Relaxed point defects in K2Re3Se6 (C2/c)

Each is one defect in a periodic cell, named by the atoms that it adds and removes. Nearby atoms may have rearranged, and its site needn't be the most stable one. Unless it was free, the lattice is the bulk crystal's, which may come from another functional.

One interstitial H atom (HK16Re24Se48, charge +1), loosely relaxed in r2SCAN:
89
Lattice="0 10.1526 0 -0.0272 0 -12.4005 -17.3068 0 -0.4311" pbc="T T T"
Re -14.55 3.483 -12.438
Se -10.097 3.712 -12.399
K -10.588 7.684 -12.442
K -2.021 2.645 -12.23
Re -5.906 8.564 -12.222
Se -1.451 8.782 -12.219
Se -13.119 5.515 -11.871
Se -16.767 4.701 -11.811
Se -4.465 0.437 -11.663
Re -13.677 1.107 -11.71
Se -8.108 9.789 -11.565
Re -5.042 6.186 -11.511
Re -12.273 3.267 -11.14
Re -3.625 8.339 -10.942
Se -11.464 0.934 -10.544
Se -2.823 6 -10.36
Se -14.755 9.288 -10.31
Se -6.113 4.201 -10.115
Se -14.475 2.803 -10.011
Se -5.813 7.881 -9.79
K -8.64 2.22 -9.508
K -8.643 6.161 -9.5
K -0.069 1.057 -9.391
K -0.037 7.311 -9.319
Se -11.525 7.854 -9.239
Se -2.88 2.806 -9.026
Se -11.231 4.196 -8.907
Se -14.529 5.997 -8.673
Se -2.584 9.279 -8.702
Se -5.86 0.909 -8.456
Re -13.709 8.329 -8.091
Re -5.073 3.256 -7.877
Re -12.308 6.168 -7.52
Se -12.856 0.431 -7.354
Se -9.211 9.762 -7.439
Re -3.646 1.114 -7.303
Se -0.617 4.783 -7.233
Se -4.242 5.511 -7.161
K -15.514 2.737 -6.978
Re -11.419 8.536 -6.807
Se -15.876 8.781 -6.81
Re -2.795 3.499 -6.593
Se -7.247 3.692 -6.602
K -6.688 7.705 -6.583
K -10.557 2.447 -6.255
Se -10.114 6.409 -6.224
Re -14.564 6.655 -6.242
Se -1.44 1.386 -6.018
Re -5.902 1.576 -6.028
K -2.038 7.522 -6.042
Se -13.144 4.607 -5.688
Se -16.789 5.443 -5.618
Re -13.661 9.012 -5.549
Se -4.46 9.712 -5.461
Se -8.108 0.327 -5.394
Re -5.047 3.958 -5.316
Re -12.275 6.862 -4.954
H -14.003 1.997 -4.882
Re -3.62 1.815 -4.745
Se -11.444 9.191 -4.38
Se -2.834 4.163 -4.165
Se -14.629 0.913 -4.148
Se -6.098 5.95 -3.915
Se -14.474 7.364 -3.803
Se -5.81 2.263 -3.594
K -8.619 4.002 -3.293
K -8.627 7.923 -3.297
K -0.074 2.91 -3.078
K -0.117 8.982 -3.092
Se -11.456 2.264 -3.007
Se -2.861 7.332 -2.825
Se -11.213 5.939 -2.716
Se -2.557 0.868 -2.509
Se -14.475 4.129 -2.47
Se -5.848 9.223 -2.25
Re -13.646 1.811 -1.849
Re -5.047 6.884 -1.671
Re -12.256 3.962 -1.3
Se -9.185 0.352 -1.202
Re -3.628 9.035 -1.103
Se -12.823 9.701 -1.138
Se -4.205 4.633 -0.954
Se -0.544 5.432 -1.018
Se -15.837 1.341 -0.639
Re -11.383 1.584 -0.571
K -15.345 7.509 -0.566
K -6.669 2.433 -0.379
Se -7.216 6.443 -0.396
Re -2.762 6.658 -0.388

One interstitial H atom (HK16Re24Se48, charge -1), relaxed in r2SCAN:
89
Lattice="0 10.1526 0 -0.0272 0 -12.4005 -17.3068 0 -0.4311" pbc="T T T"
Re -14.562 3.499 -12.478
K -10.64 7.706 -12.457
Se -10.103 3.713 -12.429
K -2.034 2.773 -12.196
Re -5.928 8.552 -12.202
Se -1.498 8.797 -12.159
Se -16.747 4.776 -11.86
Se -13.121 5.531 -11.911
Re -13.703 1.126 -11.748
Se -4.478 0.411 -11.606
Se -8.139 9.779 -11.562
Re -5.077 6.156 -11.521
H -0.965 0.663 -11.439
Re -12.289 3.277 -11.176
Re -3.648 8.308 -10.916
Se -11.49 0.943 -10.575
Se -2.846 5.961 -10.373
Se -14.774 9.304 -10.321
Se -6.131 4.159 -10.109
Se -14.493 2.825 -10.042
Se -5.851 7.837 -9.778
K -8.677 6.138 -9.559
K -8.68 2.214 -9.517
K -0.062 7.317 -9.328
K -0.059 1.063 -9.194
Se -11.534 7.892 -9.245
Se -2.902 2.745 -9.002
Se -11.247 4.21 -8.928
Se -14.531 6.011 -8.69
Se -2.64 9.203 -8.625
Se -5.89 0.882 -8.417
Re -13.729 8.348 -8.095
Re -5.083 3.229 -7.859
Re -12.312 6.196 -7.531
Se -12.883 0.447 -7.359
Se -9.241 9.809 -7.422
Re -3.672 1.08 -7.263
Se -0.59 4.695 -7.238
Se -4.235 5.489 -7.164
K -15.385 2.602 -6.812
Re -11.45 8.57 -6.807
Se -15.905 8.774 -6.816
Re -2.804 3.465 -6.578
Se -7.261 3.687 -6.591
K -6.699 7.734 -6.604
Re -14.568 6.657 -6.257
K -10.627 2.457 -6.242
Se -10.112 6.452 -6.242
Se -1.475 1.352 -5.968
Re -5.925 1.573 -5.995
K -1.993 7.46 -5.98
Se -13.13 4.629 -5.704
Se -16.77 5.397 -5.631
Re -13.706 9.032 -5.532
Se -8.138 0.343 -5.369
Se -4.49 9.705 -5.4
Re -5.057 3.958 -5.309
Re -12.287 6.883 -4.97
Re -3.645 1.812 -4.708
Se -11.488 9.219 -4.376
Se -2.837 4.16 -4.157
Se -14.773 0.859 -4.127
Se -6.107 5.975 -3.939
Se -14.483 7.336 -3.82
Se -5.838 2.29 -3.57
K -8.637 4.022 -3.266
K -8.651 7.932 -3.304
Se -11.461 2.268 -3.046
K -0.035 2.865 -3.039
K -0.048 9.103 -2.953
Se -2.876 7.37 -2.81
Se -11.218 5.953 -2.74
Se -2.607 0.904 -2.452
Se -14.484 4.14 -2.506
Se -5.866 9.245 -2.22
Re -13.678 1.813 -1.904
Re -5.078 6.888 -1.672
Re -12.268 3.965 -1.338
Se -9.202 0.347 -1.215
Se -12.846 9.712 -1.171
Se -0.541 5.511 -1.055
Re -3.644 9.036 -1.064
Se -4.279 4.619 -0.989
Se -15.854 1.375 -0.662
Re -11.406 1.59 -0.607
K -15.342 7.577 -0.587
K -6.661 2.385 -0.371
Se -7.255 6.445 -0.403
Re -2.792 6.649 -0.391

One interstitial H atom (HK16Re24Se48, atomic moments summing to 0.8 μB), loosely relaxed in r2SCAN:
89
Lattice="0 10.1526 0 -0.0272 0 -12.4005 -17.3068 0 -0.4311" pbc="T T T"
Re -14.565 3.509 -12.45
Se -10.109 3.71 -12.426
K -10.644 7.708 -12.446
K -2.048 2.803 -12.217
Re -5.913 8.556 -12.208
Se -1.45 8.967 -12.131
Se -13.12 5.533 -11.889
Se -16.764 4.769 -11.828
Re -13.707 1.13 -11.723
H -1.291 0.282 -11.646
Se -4.458 0.414 -11.63
Se -8.123 9.796 -11.565
Re -5.088 6.157 -11.516
Re -12.287 3.28 -11.158
Re -3.623 8.303 -10.936
Se -11.489 0.943 -10.564
Se -2.851 5.947 -10.383
Se -14.787 9.31 -10.31
Se -6.14 4.178 -10.101
Se -14.486 2.832 -10.014
Se -5.811 7.854 -9.779
K -8.687 2.224 -9.503
K -8.682 6.167 -9.517
K -0.038 7.287 -9.29
K -0.025 1.112 -9.2
Se -11.535 7.896 -9.238
Se -2.886 2.769 -9.011
Se -11.239 4.216 -8.919
Se -14.525 6.011 -8.675
Se -2.586 9.241 -8.68
Se -5.877 0.895 -8.436
Re -13.726 8.352 -8.084
Re -5.074 3.241 -7.863
Re -12.307 6.2 -7.52
Se -12.88 0.451 -7.355
Se -9.233 9.809 -7.426
Re -3.657 1.089 -7.282
Se -0.579 4.701 -7.22
Se -4.226 5.496 -7.153
K -15.358 2.633 -6.782
Re -11.443 8.575 -6.8
Se -15.9 8.783 -6.811
Re -2.791 3.47 -6.579
Se -7.246 3.687 -6.594
K -6.713 7.72 -6.59
K -10.632 2.453 -6.242
Se -10.107 6.455 -6.232
Re -14.562 6.663 -6.243
Se -1.458 1.353 -5.988
Re -5.912 1.57 -6.009
K -1.99 7.487 -6.013
Se -13.121 4.637 -5.686
Se -16.771 5.42 -5.613
Re -13.699 9.04 -5.522
Se -8.125 0.346 -5.378
Se -4.475 9.697 -5.435
Re -5.048 3.952 -5.307
Re -12.28 6.89 -4.958
Re -3.631 1.801 -4.723
Se -11.48 9.229 -4.369
Se -2.828 4.146 -4.153
Se -14.765 0.869 -4.115
Se -6.124 5.952 -3.927
Se -14.473 7.344 -3.806
Se -5.823 2.271 -3.578
K -8.659 3.989 -3.292
K -8.662 7.931 -3.306
K -0.015 2.879 -3.058
K -0.027 9.069 -3.101
Se -11.499 2.264 -3.033
Se -2.887 7.333 -2.82
Se -11.217 5.948 -2.726
Se -2.577 0.883 -2.467
Se -14.497 4.151 -2.482
Se -5.844 9.241 -2.231
Re -13.698 1.816 -1.885
Re -5.093 6.88 -1.678
Re -12.279 3.967 -1.322
Se -9.211 0.34 -1.211
Se -12.857 9.717 -1.157
Re -3.622 9.021 -1.078
Se -4.323 4.596 -0.99
Se -0.542 5.566 -1.016
Se -15.872 1.391 -0.618
Re -11.418 1.59 -0.595
K -15.309 7.578 -0.582
K -6.698 2.388 -0.363
Se -7.26 6.467 -0.393
Re -2.824 6.581 -0.412
